Relaxed crystal structures

Ni2O(SeO4) (I41/amd), relaxed in r2SCAN+U:
{"group": "I4_1/amd", "origin": 2, "cell": {"a": 5.601, "c": 12.071}, "sites": [["Ni", "8c", 0, 0, 0], ["Se", "4b", 0, 0.25, 0.375], ["O", "4a", 0, 0.75, 0.125], ["O", "16h", 0, 0.4951, 0.3]]}

Ni2GaO4 (Fd-3m), relaxed in r2SCAN+U:
{"group": "Fd-3m", "origin": 2, "cell": {"a": 8.225}, "sites": [["Ni", "16c", 0, 0, 0], ["Ga", "8b", 0.375, 0.375, 0.375], ["O", "32e", 0.2439, 0.2439, 0.2439]]}

Ni2O(SO4) (I41/amd), relaxed in HSE06:
{"group": "I4_1/amd", "origin": 2, "cell": {"a": 5.422, "c": 11.876}, "sites": [["Ni", "8c", 0, 0, 0], ["S", "4b", 0, 0.25, 0.375], ["O", "4a", 0, 0.75, 0.125], ["O", "16h", 0, 0.4751, 0.3062]]}
